Relaxed structures from a DFT study of As on C's site next to N on C's site in C (Fd-3m)

They can include metastable forms, forms that only their symmetry keeps from distorting, and reference structures, such as a clean host or a free molecule. Many lattices were held, and may come from another functional. Learned potentials proposed many of the starting structures, and made any amorphous part.

A supercell with the defect (1 As, 94 C and 1 N atoms), relaxed in r2SCAN:
96
Lattice="-7.1196 3.5598 3.5598 -7.1196 -5.3397 1.7799 0 1.7799 8.8994" pbc="T T T"
C -4.002 -2.231 1.331
C -2.203 -0.45 1.317
C -4.898 -3.155 2.2
C -3.078 -1.334 2.197
C -1.338 0.443 2.219
C -4.881 0.454 2.218
C -3.853 -0.331 3.017
C -7.575 -4.019 3.109
C -5.84 -2.307 3.056
C -7.566 -0.446 3.113
C -5.776 1.33 3.122
C -2.188 1.382 3.1
C -10.23 -3.103 3.985
C -6.696 -3.15 4.001
C -8.455 -1.33 3.996
C -6.696 0.463 4.021
C -3.046 0.525 3.983
C -8.45 2.228 3.999
C -4.897 2.222 3.998
As -4.684 -1.355 4.215
C -11.12 -2.24 4.868
C -7.556 -2.214 4.891
C -9.347 -0.453 4.888
C -2.186 -0.361 4.91
C -7.586 1.343 4.904
C -3.999 1.36 4.894
C -5.797 3.093 4.887
C -5.88 -0.322 5.043
C -10.235 -1.378 5.747
C -8.429 -3.097 5.779
C -13.796 -1.343 5.778
C -6.698 -1.322 5.824
C -3.09 -1.096 5.812
C -8.472 0.433 5.801
C -1.296 0.488 5.788
C -6.698 2.227 5.796
C -3.108 2.227 5.788
C -4.917 0.526 5.855
C -11.121 -0.539 6.615
C -7.538 -3.988 6.675
C -9.333 -2.236 6.667
C -5.749 -2.225 6.663
C -7.581 -0.452 6.705
C -3.986 -0.356 6.712
C -9.365 1.319 6.703
C -5.799 1.377 6.713
C -2.208 1.352 6.684
C -7.593 3.098 6.681
C -12.035 -1.388 7.55
C -10.237 0.252 7.539
C -6.643 -3.116 7.557
C -8.443 -1.366 7.575
C -4.875 -1.316 7.556
C -6.687 0.453 7.581
C -3.114 0.489 7.603
C -8.479 2.225 7.585
C -4.904 2.236 7.591
C -6.71 3.964 7.571
C -7.54 -2.238 8.449
N -11.174 0.759 8.405
C -11.127 -2.243 8.458
C -12.961 -0.536 8.46
C -9.321 -0.514 8.451
C -5.781 -0.441 8.454
C -7.579 1.335 8.463
C -4 1.354 8.479
C -5.792 3.104 8.472
C -8.44 -3.116 9.346
C -6.675 -1.335 9.336
C -8.491 0.452 9.325
C -10.232 -1.372 9.354
C -12.041 0.263 9.35
C -4.894 0.444 9.351
C -6.68 2.217 9.358
C -3.112 2.226 9.354
C -9.336 -2.237 10.237
C -5.782 -2.242 10.213
C -7.585 -0.438 10.218
C -5.78 1.323 10.243
C -9.393 1.381 10.185
C -7.556 3.121 10.236
C -3.997 3.118 10.232
C -11.131 -0.505 10.263
C -12.015 -1.359 11.142
C -8.462 -1.334 11.117
C -6.691 0.429 11.114
C -10.254 0.461 11.095
C -8.466 2.231 11.113
C -6.667 4 11.126
C -12.89 -0.455 12.012
C -9.345 -0.43 11.992
C -11.122 1.341 12.001
C -9.342 3.123 12.016
C -7.553 4.887 12.01
C -12.013 0.438 12.888
C -10.233 2.225 12.899

A supercell with the defect (1 As, 94 C and 1 N atoms), relaxed in HSE06:
96
Lattice="-7.1196 3.5598 3.5598 -7.1196 -5.3397 1.7799 0 1.7799 8.8994" pbc="T T T"
C -4.002 -2.231 1.331
C -2.203 -0.451 1.317
C -4.897 -3.155 2.2
C -3.078 -1.335 2.197
C -1.338 0.443 2.219
C -4.881 0.454 2.218
C -3.851 -0.33 3.017
C -7.575 -4.019 3.109
C -5.84 -2.307 3.055
C -7.566 -0.446 3.113
C -5.776 1.33 3.122
C -2.188 1.382 3.099
C -10.23 -3.103 3.984
C -6.696 -3.15 4.002
C -8.455 -1.33 3.996
C -6.696 0.463 4.02
C -3.045 0.525 3.984
C -8.449 2.228 3.999
C -4.896 2.222 3.998
As -4.681 -1.356 4.218
C -11.12 -2.24 4.868
C -7.555 -2.213 4.891
C -9.347 -0.453 4.888
C -2.185 -0.36 4.909
C -7.586 1.343 4.905
C -3.999 1.359 4.894
C -5.797 3.094 4.888
C -5.88 -0.321 5.044
C -10.234 -1.379 5.747
C -8.429 -3.097 5.779
C -13.796 -1.343 5.778
C -6.698 -1.323 5.824
C -3.091 -1.095 5.811
C -8.472 0.433 5.801
C -1.296 0.489 5.788
C -6.698 2.227 5.795
C -3.108 2.227 5.788
C -4.916 0.527 5.855
C -11.121 -0.539 6.615
C -7.538 -3.988 6.674
C -9.333 -2.236 6.667
C -5.749 -2.226 6.662
C -7.581 -0.453 6.705
C -3.988 -0.355 6.714
C -9.366 1.317 6.703
C -5.799 1.377 6.713
C -2.209 1.351 6.684
C -7.594 3.098 6.681
C -10.235 0.253 7.537
C -6.643 -3.116 7.557
C -12.034 -1.387 7.55
C -8.443 -1.367 7.575
C -4.875 -1.316 7.556
C -6.687 0.453 7.581
C -3.114 0.49 7.603
C -8.479 2.226 7.585
C -4.904 2.236 7.592
C -6.711 3.964 7.571
C -7.541 -2.238 8.449
N -11.178 0.756 8.401
C -11.127 -2.243 8.458
C -12.961 -0.536 8.459
C -9.321 -0.513 8.451
C -5.782 -0.442 8.453
C -7.579 1.335 8.463
C -4 1.354 8.48
C -5.793 3.104 8.472
C -8.44 -3.116 9.346
C -6.675 -1.335 9.336
C -8.491 0.452 9.325
C -10.232 -1.371 9.354
C -12.043 0.264 9.351
C -4.894 0.443 9.351
C -6.68 2.216 9.358
C -3.112 2.226 9.355
C -9.336 -2.237 10.238
C -5.782 -2.242 10.213
C -7.585 -0.438 10.218
C -5.78 1.323 10.243
C -9.394 1.382 10.184
C -7.557 3.121 10.236
C -3.998 3.117 10.232
C -11.131 -0.505 10.263
C -12.015 -1.36 11.142
C -8.461 -1.334 11.117
C -6.691 0.429 11.114
C -10.254 0.46 11.095
C -8.466 2.231 11.113
C -6.667 4 11.126
C -12.89 -0.455 12.012
C -9.346 -0.429 11.992
C -11.122 1.341 12.002
C -9.342 3.123 12.015
C -7.553 4.887 12.01
C -12.013 0.438 12.888
C -10.233 2.224 12.899

A supercell with the defect (1 As, 94 C and 1 N atoms), relaxed in PBEsol:
96
Lattice="-7.1196 3.5598 3.5598 -7.1196 -5.3397 1.7799 0 1.7799 8.8994" pbc="T T T"
C -4.002 -2.231 1.331
C -2.203 -0.45 1.316
C -4.897 -3.155 2.2
C -3.079 -1.335 2.195
C -1.338 0.443 2.219
C -4.883 0.455 2.217
C -3.851 -0.325 3.01
C -7.575 -4.019 3.108
C -5.84 -2.31 3.055
C -7.566 -0.446 3.113
C -5.777 1.33 3.121
C -2.187 1.383 3.099
C -10.23 -3.103 3.984
C -6.695 -3.15 4.002
C -8.455 -1.33 3.996
C -6.698 0.465 4.019
C -3.047 0.525 3.982
C -8.45 2.228 3.998
C -4.897 2.222 3.998
As -4.68 -1.352 4.218
C -11.12 -2.241 4.868
C -7.555 -2.213 4.891
C -9.347 -0.452 4.889
C -2.186 -0.363 4.907
C -7.588 1.344 4.904
C -4 1.359 4.894
C -5.798 3.093 4.887
C -5.887 -0.316 5.044
C -10.234 -1.379 5.747
C -8.428 -3.097 5.779
C -13.796 -1.343 5.778
C -6.699 -1.322 5.824
C -3.086 -1.1 5.816
C -8.473 0.434 5.801
C -1.297 0.488 5.788
C -6.699 2.227 5.795
C -3.109 2.226 5.788
C -4.917 0.527 5.853
C -11.122 -0.538 6.615
C -7.537 -3.988 6.674
C -9.333 -2.237 6.667
C -5.749 -2.224 6.662
C -7.582 -0.452 6.705
C -3.989 -0.358 6.712
C -9.366 1.319 6.703
C -5.8 1.378 6.713
C -2.209 1.351 6.684
C -7.594 3.098 6.681
C -10.234 0.251 7.538
C -6.642 -3.116 7.557
C -12.035 -1.386 7.55
C -8.442 -1.368 7.575
C -4.876 -1.316 7.556
C -6.687 0.453 7.581
C -3.114 0.489 7.602
C -8.48 2.225 7.584
C -4.904 2.236 7.592
C -6.711 3.964 7.571
C -7.539 -2.239 8.448
N -11.159 0.755 8.419
C -11.128 -2.243 8.458
C -12.961 -0.535 8.458
C -9.318 -0.516 8.452
C -5.782 -0.441 8.453
C -7.579 1.335 8.463
C -4.001 1.354 8.479
C -5.793 3.105 8.472
C -8.44 -3.117 9.346
C -6.675 -1.335 9.336
C -8.49 0.451 9.325
C -10.232 -1.372 9.355
C -12.042 0.263 9.353
C -4.894 0.444 9.351
C -6.681 2.216 9.358
C -3.112 2.226 9.354
C -9.335 -2.237 10.238
C -5.782 -2.242 10.213
C -7.585 -0.438 10.218
C -5.78 1.323 10.243
C -9.392 1.38 10.185
C -7.557 3.12 10.236
C -3.997 3.118 10.231
C -11.13 -0.507 10.266
C -12.016 -1.36 11.143
C -8.461 -1.334 11.117
C -6.69 0.429 11.115
C -10.254 0.46 11.096
C -8.466 2.23 11.113
C -6.667 4 11.126
C -12.89 -0.455 12.012
C -9.345 -0.429 11.992
C -11.122 1.341 12.002
C -9.343 3.123 12.015
C -7.553 4.887 12.009
C -12.013 0.438 12.888
C -10.233 2.224 12.899

A supercell with the defect (1 As, 94 C and 1 N atoms), relaxed in RPBE:
96
Lattice="-7.1196 3.5598 3.5598 -7.1196 -5.3397 1.7799 0 1.7799 8.8994" pbc="T T T"
C -4.002 -2.231 1.331
C -2.203 -0.45 1.316
C -4.897 -3.154 2.201
C -3.079 -1.335 2.195
C -1.338 0.443 2.219
C -4.883 0.455 2.217
C -3.851 -0.325 3.009
C -7.574 -4.019 3.108
C -5.839 -2.308 3.057
C -7.566 -0.446 3.113
C -5.777 1.33 3.121
C -2.187 1.383 3.098
C -10.23 -3.103 3.984
C -6.695 -3.149 4.002
C -8.454 -1.33 3.996
C -6.699 0.465 4.019
C -3.046 0.526 3.982
C -8.45 2.228 3.998
C -4.897 2.222 3.997
As -4.677 -1.35 4.222
C -11.12 -2.24 4.868
C -7.554 -2.213 4.891
C -9.347 -0.453 4.888
C -2.186 -0.362 4.907
C -7.588 1.344 4.904
C -4 1.359 4.893
C -5.798 3.094 4.887
C -5.887 -0.316 5.043
C -10.234 -1.379 5.747
C -8.428 -3.097 5.779
C -13.796 -1.343 5.778
C -6.699 -1.322 5.824
C -3.09 -1.1 5.812
C -8.473 0.434 5.8
C -1.297 0.488 5.788
C -6.699 2.227 5.795
C -3.109 2.226 5.788
C -4.918 0.527 5.854
C -11.122 -0.538 6.615
C -7.538 -3.988 6.674
C -9.333 -2.237 6.667
C -5.749 -2.224 6.662
C -7.582 -0.452 6.705
C -3.989 -0.357 6.712
C -9.366 1.319 6.703
C -5.8 1.378 6.713
C -2.209 1.351 6.684
C -7.595 3.098 6.681
C -10.232 0.25 7.537
C -6.643 -3.116 7.557
C -12.035 -1.386 7.55
C -8.442 -1.368 7.575
C -4.876 -1.316 7.555
C -6.687 0.453 7.581
C -3.114 0.489 7.602
C -8.48 2.225 7.584
C -4.904 2.236 7.592
C -6.711 3.964 7.571
C -7.539 -2.239 8.449
N -11.158 0.755 8.421
C -11.127 -2.243 8.458
C -12.961 -0.535 8.458
C -9.318 -0.516 8.452
C -5.782 -0.441 8.453
C -7.58 1.335 8.463
C -4.001 1.354 8.479
C -5.793 3.105 8.472
C -8.44 -3.117 9.346
C -6.675 -1.335 9.336
C -8.49 0.451 9.325
C -10.232 -1.373 9.355
C -12.043 0.262 9.354
C -4.894 0.443 9.351
C -6.681 2.216 9.358
C -3.112 2.226 9.354
C -9.335 -2.238 10.238
C -5.782 -2.242 10.213
C -7.584 -0.438 10.218
C -5.78 1.323 10.243
C -9.393 1.38 10.185
C -7.557 3.12 10.236
C -3.998 3.118 10.232
C -11.13 -0.507 10.266
C -12.016 -1.36 11.143
C -8.461 -1.334 11.117
C -6.689 0.43 11.116
C -10.254 0.46 11.096
C -8.467 2.23 11.113
C -6.667 4 11.126
C -12.89 -0.455 12.012
C -9.345 -0.429 11.992
C -11.122 1.341 12.002
C -9.343 3.123 12.015
C -7.553 4.887 12.009
C -12.013 0.439 12.888
C -10.233 2.224 12.899
